Relaxed structures from a DFT study of interstitial O in a stack of amorphous SiO2 between W(110) electrodes with 1.8 more O per nm²

They can include metastable forms and reference structures, such as a clean host or a free molecule. Learned potentials proposed many of the starting structures, and made any amorphous part.

A periodic cell (O89Si42W80), relaxed in r2SCAN:
211
Lattice="10.3903 0 0 -0.9665 10.9352 0 -0.2517 0.1854 28.5245" pbc="T T T"
W 7.42 0.702 0.029
W 2.068 2.051 0.019
W 7.172 3.473 0.031
W 4.143 9.607 0.004
W 9.194 10.811 0.039
W 4.761 1.332 0.065
W 9.884 2.679 0.059
W 1.871 4.705 0.108
W 7.024 6.165 0.108
W 1.563 7.519 0.065
W 9.434 8.068 0.087
W 1.376 10.183 0.05
W 3.589 0.327 2.204
W 0.922 1.002 2.232
W 8.641 1.696 2.196
W 5.978 2.41 2.207
W 3.334 3.054 2.215
W 8.421 4.418 2.225
W 5.724 5.125 2.218
W 3.099 5.806 2.233
W 0.441 6.453 2.236
W 8.187 7.14 2.212
W 5.505 7.875 2.225
W 2.871 8.531 2.216
W 0.215 9.206 2.239
W 7.932 9.894 2.203
W 0.645 3.73 2.255
W 5.27 10.597 2.251
W 9.615 5.462 4.449
W 6.72 8.867 4.446
W 7.432 0.683 4.468
W 4.78 1.357 4.473
W 2.133 2.027 4.46
W 9.853 2.711 4.491
W 7.197 3.406 4.461
W 4.53 4.091 4.478
W 1.882 4.768 4.467
W 6.958 6.133 4.465
W 4.291 6.83 4.456
W 1.652 7.504 4.466
W 9.383 8.194 4.462
W 4.048 9.573 4.474
W 1.4 10.241 4.472
W 9.133 10.921 4.468
W 3.583 0.314 6.739
W 0.911 0.997 6.732
W 8.647 1.705 6.733
W 3.337 3.058 6.724
W 0.667 3.739 6.671
W 8.396 4.419 6.708
W 5.742 5.109 6.688
W 3.062 5.797 6.74
W 0.432 6.457 6.708
W 8.171 7.176 6.668
W 5.486 7.852 6.664
W 2.845 8.526 6.695
W 0.221 9.17 6.715
W 7.946 9.929 6.681
W 5.267 10.59 6.736
W 5.983 2.376 6.769
W 2.02 2.028 8.836
W 9.65 5.421 8.802
W 6.964 6.171 8.847
W 4.258 6.895 8.752
W 6.733 8.835 8.809
W 9.803 2.736 8.938
W 7.195 3.436 8.853
W 1.866 4.762 8.901
W 9.383 8.186 8.897
W 1.481 10.143 8.883
W 9.157 10.819 8.885
W 4.768 1.349 9.045
W 4.474 4.051 9.045
W 4.117 9.523 8.955
W 7.418 0.652 9.077
W 1.645 7.506 9.216
O 3.013 0.723 10.051
O 6.214 4.649 10.315
O 0.432 1.5 10.358
O 8.228 2.494 10.478
O 3.165 4.765 10.645
O 4.546 2.681 10.727
Si 7.583 7.809 10.941
Si 6.076 9.914 10.944
O 1.439 7.419 11.153
O 9.23 7.553 11.268
O 4.427 9.688 11.396
Si 6.916 5.582 11.526
Si 3.457 3.494 11.643
Si 0.75 1.9 11.935
O 2.117 2.712 12.028
Si 8.392 3.029 12.038
O 6.939 8.919 12.024
O 8.061 4.607 12.151
Si 0.201 7.578 12.175
O 9.927 2.816 12.46
O 5.773 5.903 12.618
O 2.274 10.446 12.846
O 0.843 0.62 12.877
O 0.116 9.013 12.876
Si 3.831 10.079 12.866
O 7.425 2.237 13.031
O 4.06 3.969 13.057
O 5.558 0.481 13.31
O 0.278 6.516 13.431
Si 0.781 10.348 13.43
Si 4.852 5.198 13.73
O 4.151 8.89 13.9
Si 6.748 1.215 14.07
O 3.872 6.294 14.351
O 7.813 0.118 14.609
O 5.742 4.636 14.923
Si 3.592 7.773 14.903
Si 0.658 6.931 14.966
O 1.99 7.852 14.964
O 0.724 10.336 15.045
O 6.114 2.027 15.316
O -0.444 7.928 15.592
Si 6.09 3.499 15.983
O 0.865 5.698 15.979
Si -0.142 9.441 16.092
Si 7.533 11.026 16.074
O 8.793 10.078 16.204
O 8.96 1.591 16.379
O 7.609 3.882 16.41
O 4.217 8.051 16.362
Si 8.756 2.987 17.113
O -0.17 3.626 17.089
O 4.997 3.471 17.176
O 6.484 10.506 17.159
Si 0.928 4.775 17.298
O 2.436 4.204 17.408
O 0.626 9.424 17.507
Si 4.188 7.858 17.964
O 5.138 0.324 18.073
Si 3.693 3.51 18.146
O 4.836 6.41 18.259
Si 5.538 10.458 18.426
O 2.663 8.043 18.514
O 3.241 2.028 18.603
O 8.174 2.761 18.598
O 0.51 5.488 18.704
O 5.148 8.919 18.718
Si 1.459 9.1 18.843
Si 4.041 0.761 19.188
O 2.063 10.475 19.445
O 4.147 4.286 19.502
O 6.718 4.9 19.49
Si 5.213 5.507 19.551
O 7.178 0.19 19.745
Si 7.74 3.685 19.848
O 0.455 8.523 19.967
Si 0.175 4.992 20.219
O 9.111 4.316 20.4
O 4.88 1.123 20.538
O 1.343 3.952 20.674
Si 6.468 1.135 20.867
O 7.024 2.66 20.87
O 5.005 6.421 20.852
O 0.157 6.242 21.216
Si 0.222 7.832 21.41
O 4.073 8.69 21.942
Si 1.94 3.587 22.131
Si 5.09 7.418 22.11
O 9.234 8.351 22.081
O 2.779 2.193 22.158
O 6.778 0.526 22.329
O 6.635 7.834 22.306
O 1.493 8.083 22.372
O 2.218 10.553 22.481
O 2.905 4.758 22.652
O 9.245 1.422 22.835
Si 2.717 9.045 22.776
O 0.665 3.385 23.125
Si 7.949 8.401 23.064
Si 2.765 0.976 23.226
Si 8.024 0.464 23.349
O 4.555 6.642 23.41
O 7.628 9.913 23.495
Si 0.052 2.033 23.753
O 1.259 0.943 23.867
Si 3.778 5.318 23.884
O 4.921 4.266 24.339
O 3.021 8.847 24.35
O 8.284 7.588 24.421
O 3.804 1.156 24.469
O 7.563 1.008 24.81
O 7.393 3.617 24.934
O 2.812 5.645 25.115
O 9.764 2.385 25.189
Si 6.093 4.444 25.433
Si 8.172 2.334 25.51
O 6.546 5.998 25.563
Si 7.909 6.857 25.805
Si 2.603 8.77 25.896
Si 3.701 0.714 26.013
O 1.847 10.237 26.167
O 1.613 7.536 26.287
O 9.115 5.941 26.368
Si 2.335 5.954 26.649
O 5.091 0.38 26.799
O 3.931 8.512 26.819
O 3.062 1.909 26.903
O 5.572 3.849 26.854
O 7.984 2.376 27.145
O 7.565 7.905 27.055
O 7.327 10.639 27.369
W 9.421 5.557 28.269
W 4.316 4.44 28.488
W 4.104 7.048 28.503
W 6.51 9.125 28.513

A periodic cell (O89Si42W80), relaxed in r2SCAN:
211
Lattice="10.3903 0 0 -0.9665 10.9352 0 -0.2517 0.1854 28.5245" pbc="T T T"
W 4.868 1.257 0.023
W 4.603 4.202 -0.002
W 4.403 6.837 -0.002
W 6.775 8.923 0.012
W 1.447 10.226 0.03
W 7.47 0.681 0.068
W 9.925 2.666 0.08
W 7.246 3.457 0.052
W 1.943 4.696 0.099
W 7.077 6.154 0.12
W 1.618 7.535 0.081
W 9.493 8.054 0.096
W 4.135 9.55 0.144
W 9.249 10.789 0.063
W 3.602 0.331 2.235
W 0.967 0.975 2.244
W 8.689 1.677 2.215
W 6.03 2.392 2.239
W 3.393 3.036 2.225
W 0.717 3.7 2.24
W 8.472 4.404 2.238
W 5.776 5.107 2.231
W 3.142 5.789 2.236
W 0.49 6.435 2.246
W 8.227 7.123 2.222
W 7.967 9.867 2.22
W 5.551 7.843 2.259
W 2.898 8.525 2.251
W 0.251 9.187 2.255
W 5.31 10.587 2.292
W 7.477 0.665 4.493
W 4.821 1.343 4.496
W 2.175 2.015 4.475
W 9.899 2.695 4.5
W 7.239 3.387 4.471
W 4.57 4.075 4.489
W 1.927 4.748 4.477
W 9.661 5.442 4.454
W 7.001 6.113 4.481
W 4.332 6.812 4.471
W 1.691 7.483 4.484
W 9.425 8.179 4.477
W 6.765 8.852 4.465
W 4.086 9.559 4.5
W 1.443 10.224 4.487
W 9.177 10.908 4.478
W 0.951 0.981 6.746
W 8.689 1.688 6.746
W 3.375 3.042 6.738
W 0.707 3.722 6.685
W 8.438 4.402 6.722
W 5.782 5.09 6.701
W 0.473 6.441 6.719
W 8.212 7.159 6.681
W 5.524 7.834 6.681
W 2.883 8.508 6.712
W 0.258 9.154 6.729
W 7.987 9.912 6.7
W 3.621 0.298 6.753
W 6.022 2.362 6.782
W 3.101 5.777 6.753
W 5.306 10.574 6.756
W 9.687 5.4 8.814
W 4.299 6.881 8.766
W 6.767 8.818 8.826
W 2.057 2.015 8.852
W 7.235 3.418 8.868
W 1.903 4.745 8.915
W 7.003 6.152 8.858
W 9.417 8.167 8.91
W 1.517 10.131 8.895
W 9.194 10.8 8.903
W 9.839 2.718 8.956
W 4.156 9.508 8.973
W 7.452 0.637 9.095
W 4.805 1.339 9.061
W 4.509 4.035 9.062
W 1.682 7.493 9.214
O 3.051 0.71 10.064
O 6.247 4.637 10.313
O 0.466 1.484 10.378
O 8.254 2.475 10.497
O 3.192 4.745 10.659
O 4.584 2.671 10.751
Si 7.611 7.792 10.953
Si 6.104 9.898 10.964
O 1.479 7.411 11.155
O 9.267 7.55 11.243
O 4.455 9.679 11.417
Si 6.93 5.568 11.539
Si 3.488 3.48 11.664
Si 0.774 1.895 11.955
O 2.154 2.686 12.048
O 6.97 8.899 12.04
Si 8.41 2.998 12.064
O 8.02 4.561 12.207
Si 0.232 7.572 12.162
O 9.962 2.838 12.458
O 5.738 5.932 12.565
O 2.275 10.46 12.825
O 0.84 0.618 12.909
O 0.138 9.006 12.865
Si 3.828 10.073 12.875
O 7.497 2.143 13.054
O 4.075 3.974 13.079
O 5.549 0.472 13.338
O 0.278 6.498 13.404
Si 0.793 10.342 13.432
Si 4.881 5.213 13.721
O 4.097 8.87 13.906
Si 6.748 1.186 14.106
O 3.92 6.282 14.412
O 6.778 10.988 14.691
O 5.86 4.655 14.845
Si 3.577 7.758 14.937
Si 0.614 6.893 14.954
O 1.975 7.767 15.013
O 0.762 10.295 15.048
O 6.125 2.054 15.317
O -0.48 7.919 15.542
O 0.727 5.634 15.946
Si 6.116 3.539 15.955
Si -0.143 9.412 16.077
Si 7.534 11.015 16.119
O 8.817 10.095 16.181
O 8.943 1.6 16.357
O 7.621 3.9 16.442
O 4.191 8.098 16.388
O 4.961 3.57 17.087
Si 8.733 2.963 17.15
O -0.185 3.583 17.212
Si 0.867 4.79 17.311
O 6.575 10.504 17.287
O 2.399 4.281 17.393
O 0.59 9.34 17.505
Si 4.169 7.879 17.989
O 5.173 0.353 18.051
Si 3.669 3.558 18.076
O 4.824 6.43 18.26
O 3.231 2.053 18.461
Si 5.541 10.471 18.484
O 8.091 2.693 18.605
O 2.649 8.046 18.553
O 0.448 5.569 18.683
O 5.123 8.936 18.753
Si 1.441 9.108 18.848
Si 4.018 0.806 19.103
O 2.035 10.526 19.341
O 4.128 4.281 19.458
O 6.694 4.889 19.454
Si 5.194 5.5 19.534
O 7.11 0.188 19.841
Si 7.69 3.661 19.839
O 0.468 8.593 20.028
Si 0.096 5.056 20.192
O 9.076 4.29 20.348
O 4.793 1.2 20.478
O 1.304 4.075 20.655
Si 6.356 1.173 20.898
O 6.956 2.683 20.893
O 4.992 6.384 20.855
O -0.015 6.3 21.189
Si 0.165 7.871 21.443
O 2.562 2.098 21.927
O 4.025 8.633 21.945
Si 1.842 3.545 22.08
Si 5.049 7.368 22.125
O 9.185 8.436 22.102
O 2.122 10.474 22.335
O 6.553 0.573 22.385
O 6.596 7.775 22.355
O 1.443 8.005 22.431
O 2.88 4.592 22.717
O 9.002 1.473 22.789
Si 2.664 9.011 22.764
Si 2.547 0.892 23.008
O 0.555 3.326 23.055
Si 7.89 8.437 23.076
Si 7.835 0.481 23.357
O 4.476 6.576 23.398
O 7.469 9.938 23.455
O 1.016 0.789 23.581
Si -0.099 1.974 23.647
Si 3.723 5.254 23.916
O 3.482 1.198 24.283
O 2.991 8.944 24.344
O 4.887 4.26 24.439
O 8.292 7.679 24.452
O 7.444 0.986 24.854
O 7.394 3.61 24.954
O 9.707 2.284 25.136
O 2.738 5.649 25.116
Si 8.131 2.293 25.518
Si 6.118 4.468 25.455
O 6.586 6.022 25.521
Si 7.937 6.884 25.805
Si 3.268 1.022 25.873
Si 2.648 8.914 25.914
O 1.863 10.349 26.217
O 1.684 7.643 26.311
O 2.066 1.937 26.43
O 9.149 5.972 26.367
O 4.662 1.379 26.574
Si 2.312 6.031 26.643
O 3.993 8.712 26.816
O 5.673 3.962 26.928
O 7.586 7.888 27.093
O 8.003 2.345 27.161
O 7.367 10.614 27.405
W 9.48 5.547 28.263
W 1.854 2.192 28.353

A periodic cell (O89Si42W80), relaxed in r2SCAN:
211
Lattice="10.3903 0 0 -0.9665 10.9352 0 -0.2517 0.1854 28.5245" pbc="T T T"
W 7.339 0.653 0.004
W 7.147 3.417 0.011
W 4.357 6.804 -0.002
W 9.493 8.027 0.016
W 9.132 10.863 0.03
W 4.726 1.219 0.061
W 9.815 2.628 0.072
W 1.893 4.667 0.062
W 7.005 6.133 0.093
W 1.625 7.448 0.101
W 4.055 9.532 0.086
W 3.532 0.312 2.223
W 0.907 0.957 2.215
W 8.612 1.664 2.195
W 5.969 2.376 2.225
W 3.325 3.027 2.223
W 0.652 3.679 2.219
W 8.4 4.386 2.213
W 5.713 5.077 2.215
W 3.084 5.761 2.224
W 0.428 6.407 2.233
W 8.163 7.094 2.192
W 5.485 7.817 2.227
W 2.839 8.524 2.232
W 0.176 9.162 2.215
W 7.9 9.84 2.172
W 5.247 10.565 2.257
W 9.595 5.42 4.433
W 4.271 6.797 4.448
W 9.363 8.16 4.448
W 6.703 8.837 4.446
W 7.413 0.643 4.469
W 4.756 1.321 4.478
W 2.109 1.998 4.459
W 9.834 2.676 4.473
W 7.173 3.369 4.453
W 4.51 4.058 4.474
W 1.863 4.732 4.46
W 6.94 6.099 4.455
W 1.626 7.466 4.462
W 4.026 9.539 4.478
W 1.378 10.207 4.47
W 9.117 10.888 4.452
W 3.56 0.282 6.736
W 0.89 0.966 6.725
W 8.63 1.673 6.721
W 3.315 3.027 6.718
W 0.648 3.708 6.663
W 8.378 4.388 6.701
W 5.723 5.078 6.686
W 3.042 5.764 6.732
W 0.412 6.426 6.698
W 8.152 7.142 6.658
W 5.467 7.82 6.66
W 2.825 8.494 6.694
W 0.199 9.138 6.708
W 7.929 9.896 6.674
W 5.247 10.562 6.735
W 5.963 2.348 6.763
W 4.24 6.87 8.748
W 2.009 2.003 8.834
W 9.63 5.389 8.793
W 6.945 6.15 8.848
W 6.718 8.811 8.801
W 9.785 2.708 8.929
W 7.179 3.405 8.853
W 1.85 4.736 8.892
W 9.365 8.153 8.886
W 1.463 10.118 8.879
W 9.137 10.791 8.88
W 4.75 1.331 9.043
W 4.46 4.021 9.042
W 4.1 9.492 8.957
W 7.399 0.627 9.063
W 1.619 7.478 9.206
O 2.997 0.695 10.051
O 0.424 1.486 10.348
O 6.208 4.628 10.314
O 8.225 2.488 10.479
O 3.166 4.76 10.632
O 4.533 2.667 10.733
Si 7.579 7.803 10.937
Si 6.062 9.899 10.935
O 1.42 7.381 11.142
O 9.215 7.546 11.294
O 4.414 9.673 11.389
Si 6.918 5.571 11.517
Si 3.452 3.497 11.643
Si 0.749 1.892 11.924
O 2.107 2.72 12.012
Si 8.398 3.043 12.03
O 6.925 8.909 12.017
O 8.103 4.63 12.111
Si 0.199 7.567 12.183
O 9.924 2.797 12.46
O 5.798 5.875 12.634
O 0.861 0.609 12.853
O 0.158 9.015 12.859
Si 3.861 10.078 12.874
O 2.31 10.469 12.888
O 7.401 2.309 13.038
O 4.044 3.982 13.058
O 5.633 0.463 13.283
Si 0.802 10.353 13.43
O 0.278 6.523 13.455
Si 4.858 5.19 13.746
O 4.2 8.894 13.907
Si 6.778 1.243 14.067
O 3.898 6.305 14.366
O 7.91 0.212 14.594
O 5.732 4.609 14.941
Si 3.611 7.788 14.907
O 2.01 7.896 14.912
Si 0.682 6.97 14.978
O 0.707 10.369 15.04
O 6.101 2.009 15.319
O -0.424 7.966 15.596
Si 6.074 3.473 16.005
O 0.935 5.789 16.036
Si -0.138 9.478 16.105
Si 7.526 11.032 16.101
O 8.791 10.091 16.246
O 4.199 8.069 16.378
O 7.582 3.848 16.457
O 8.914 1.56 16.567
O -0.145 3.655 16.896
Si 8.793 3.032 17.147
O 6.395 10.43 17.058
O 4.982 3.451 17.195
Si 0.928 4.781 17.294
O 2.436 4.22 17.439
O 0.66 9.479 17.501
O 5.098 0.333 18.039
Si 4.173 7.875 17.981
Si 3.687 3.52 18.178
O 4.831 6.431 18.268
Si 5.507 10.473 18.372
O 2.646 8.05 18.529
O 3.22 2.044 18.636
O 8.396 2.97 18.697
O 0.432 5.39 18.723
O 5.117 8.949 18.741
Si 1.46 9.129 18.851
Si 4.04 0.776 19.192
O 4.16 4.307 19.52
O 6.725 4.964 19.523
O 2.077 10.485 19.485
O 7.202 0.278 19.622
Si 5.21 5.543 19.571
Si 7.79 3.804 19.931
O 0.42 8.559 19.943
Si 0.192 5.008 20.291
O 4.919 1.156 20.506
O 9.079 4.49 20.613
O 1.317 3.915 20.73
Si 6.512 1.174 20.804
O 7.05 2.703 20.851
O 4.978 6.471 20.857
O 0.373 6.295 21.222
Si 0.273 7.884 21.406
O 4.111 8.75 21.977
Si 5.103 7.462 22.119
O 9.251 8.292 22.075
O 6.849 0.512 22.234
Si 1.948 3.626 22.197
O 2.864 2.293 22.285
O 6.657 7.849 22.293
O 1.506 8.283 22.355
O 2.401 10.706 22.595
O 2.864 4.867 22.654
O 9.266 1.463 22.829
Si 2.772 9.159 22.814
Si 7.973 8.404 23.053
O 0.69 3.415 23.21
Si 8.059 0.472 23.296
Si 2.831 1.077 23.368
O 4.589 6.681 23.424
O 7.686 9.931 23.45
O 1.262 0.932 23.818
Si 0.072 2.036 23.783
Si 3.765 5.384 23.881
O 4.864 4.292 24.349
O 8.276 7.611 24.433
O 3.03 8.872 24.382
O 3.752 1.3 24.685
O 7.537 0.983 24.754
O 7.347 3.59 24.904
O 2.804 5.749 25.109
O 9.723 2.362 25.199
Si 6.067 4.438 25.41
Si 8.129 2.304 25.478
O 6.541 5.986 25.53
Si 7.891 6.848 25.791
Si 2.626 8.852 25.927
Si 3.408 1.055 26.289
O 1.603 7.619 26.321
O 1.915 10.295 26.284
O 1.919 1.807 26.449
O 9.102 5.941 26.363
Si 2.194 5.989 26.593
O 3.957 8.563 26.843
O 5.578 3.894 26.855
O 7.925 2.333 27.115
O 7.508 7.846 27.077
O -0.562 9.769 27.347
O 7.244 10.589 27.367
W 1.797 2.171 28.325
W 9.418 5.563 28.27
W 4.278 4.344 28.491
W 6.465 9.092 28.516
W 1.111 10.351 28.461

A periodic cell (O89Si42W80), relaxed in r2SCAN:
211
Lattice="10.3903 0 0 -0.9665 10.9352 0 -0.2517 0.1854 28.5245" pbc="T T T"
W 4.754 1.274 0.025
W 7.167 3.433 0.016
W 1.575 7.5 0.042
W 1.396 10.195 0.001
W 9.189 10.778 0.04
W 9.833 2.635 0.059
W 1.841 4.675 0.109
W 7.04 6.157 0.135
W 9.471 8.017 0.093
W 4.119 9.592 0.084
W 3.556 0.338 2.204
W 0.926 0.965 2.219
W 8.643 1.673 2.184
W 5.988 2.399 2.213
W 3.339 3.048 2.204
W 0.66 3.689 2.229
W 8.421 4.394 2.229
W 5.726 5.102 2.207
W 3.109 5.79 2.191
W 0.453 6.429 2.24
W 8.19 7.119 2.22
W 2.873 8.526 2.21
W 0.216 9.176 2.24
W 7.934 9.87 2.199
W 5.528 7.863 2.265
W 5.277 10.596 2.259
W 9.62 5.436 4.438
W 4.291 6.809 4.45
W 6.728 8.85 4.449
W 7.435 0.661 4.472
W 4.78 1.34 4.471
W 2.132 2.013 4.454
W 9.857 2.69 4.476
W 7.194 3.381 4.451
W 4.526 4.073 4.464
W 1.888 4.746 4.461
W 6.962 6.108 4.471
W 1.659 7.478 4.459
W 9.389 8.175 4.463
W 4.046 9.559 4.477
W 1.404 10.222 4.466
W 9.137 10.903 4.457
W 3.586 0.298 6.734
W 0.915 0.983 6.726
W 8.653 1.688 6.726
W 3.34 3.042 6.719
W 0.672 3.722 6.664
W 8.401 4.4 6.706
W 5.743 5.09 6.683
W 3.066 5.778 6.733
W 0.436 6.44 6.702
W 8.173 7.155 6.665
W 5.489 7.835 6.663
W 2.847 8.51 6.692
W 0.223 9.152 6.708
W 7.954 9.913 6.684
W 5.269 10.576 6.736
W 5.984 2.362 6.763
W 4.26 6.883 8.749
W 2.025 2.008 8.833
W 9.651 5.399 8.797
W 6.966 6.158 8.844
W 6.735 8.821 8.807
W 9.808 2.721 8.938
W 7.2 3.42 8.854
W 1.87 4.747 8.893
W 9.387 8.168 8.9
W 1.482 10.132 8.877
W 9.159 10.799 8.883
W 4.77 1.342 9.045
W 4.481 4.035 9.044
W 4.118 9.505 8.956
W 7.417 0.637 9.073
W 1.643 7.49 9.204
O 3.021 0.703 10.052
O 6.227 4.644 10.317
O 0.444 1.497 10.358
O 8.241 2.491 10.48
O 3.179 4.765 10.634
O 4.55 2.678 10.729
Si 7.59 7.808 10.942
Si 6.073 9.906 10.946
O 1.443 7.401 11.142
O 9.241 7.562 11.258
O 4.431 9.664 11.41
Si 6.937 5.582 11.525
Si 3.469 3.503 11.645
Si 0.766 1.899 11.935
O 2.126 2.724 12.022
Si 8.41 3.043 12.035
O 6.949 8.919 12.022
O 8.114 4.63 12.118
Si 0.213 7.579 12.171
O 9.938 2.805 12.465
O 5.813 5.888 12.637
O 0.873 0.621 12.873
O 0.143 9.021 12.858
Si 3.861 10.08 12.886
O 2.305 10.451 12.888
O 7.415 2.303 13.04
O 4.069 3.987 13.057
O 5.61 0.487 13.273
O 0.276 6.524 13.431
Si 0.8 10.349 13.441
Si 4.872 5.203 13.746
O 4.196 8.919 13.949
Si 6.76 1.251 14.065
O 3.902 6.318 14.349
O 7.866 0.198 14.602
Si 3.603 7.786 14.921
O 2.001 7.875 14.917
O 5.742 4.635 14.95
Si 0.671 6.951 14.963
O 0.706 10.346 15.053
O 6.081 2.028 15.309
O -0.435 7.942 15.588
Si 6.069 3.486 16.007
O 0.902 5.741 15.992
Si -0.159 9.454 16.103
Si 7.495 11.003 16.102
O 8.767 10.068 16.207
O 4.177 8.035 16.404
O 7.583 3.839 16.459
O 8.875 1.528 16.583
O -0.143 3.599 16.894
O 6.384 10.38 17.07
Si 8.781 3.005 17.152
O 4.971 3.467 17.192
Si 0.906 4.756 17.269
O 2.424 4.23 17.436
O 0.6 9.448 17.52
O 5.091 0.331 18.028
Si 4.135 7.862 18.01
Si 3.671 3.518 18.17
O 4.791 6.427 18.33
Si 5.487 10.456 18.378
O 2.602 8.037 18.539
O 3.206 2.035 18.606
O 8.377 2.956 18.701
O 0.379 5.387 18.678
O 5.071 8.945 18.766
Si 1.421 9.12 18.865
Si 4.023 0.77 19.175
O 4.134 4.278 19.531
O 6.693 4.944 19.531
O 2.051 10.486 19.46
O 7.184 0.263 19.626
Si 5.177 5.517 19.614
Si 7.764 3.79 19.933
O 0.404 8.571 19.989
Si 0.165 4.983 20.244
O 4.896 1.142 20.495
O 1.277 3.856 20.629
O 9.05 4.493 20.602
Si 6.487 1.158 20.806
O 7.031 2.685 20.856
O 4.963 6.404 20.932
O 0.396 6.258 21.181
Si 0.218 7.834 21.418
O 9.149 8.176 22.03
O 4.012 8.682 21.983
Si 1.926 3.554 22.087
O 6.812 0.494 22.24
O 2.793 2.191 22.204
Si 5.002 7.4 22.196
O 6.545 7.798 22.442
O 1.396 8.228 22.444
O 2.925 4.745 22.49
O 2.304 10.643 22.566
O 9.225 1.461 22.795
Si 2.686 9.109 22.831
O 0.669 3.4 23.112
Si 7.924 8.364 23.069
Si 8.041 0.454 23.283
Si 2.76 1.024 23.337
O 7.687 9.916 23.406
O 4.393 6.648 23.484
Si 0.03 2.056 23.735
O 1.197 0.928 23.821
Si 3.595 5.295 23.847
O 4.741 4.303 24.433
O 2.987 8.896 24.402
O 8.306 7.624 24.46
O 3.693 1.24 24.651
O 7.551 0.964 24.755
O 7.257 3.568 24.875
O 2.365 5.498 24.872
O 9.686 2.436 25.14
Si 6.011 4.462 25.41
Si 8.1 2.322 25.452
O 6.551 5.991 25.508
Si 7.905 6.836 25.8
Si 2.606 8.88 25.949
Si 3.358 1.033 26.266
O 1.728 7.541 26.349
O 1.802 10.284 26.293
O 1.911 1.846 26.434
O 9.102 5.902 26.366
Si 2.248 5.863 26.465
O 3.961 8.698 26.847
O 5.63 3.87 26.876
O 3.911 5.89 26.855
O 7.955 2.337 27.105
O 7.572 7.861 27.08
O 7.326 10.594 27.368
W 1.793 2.19 28.314
W 9.405 5.522 28.262
W 4.304 4.389 28.439
W 7.117 0.85 28.504
W 4.189 7.067 28.489
W 6.494 9.101 28.508
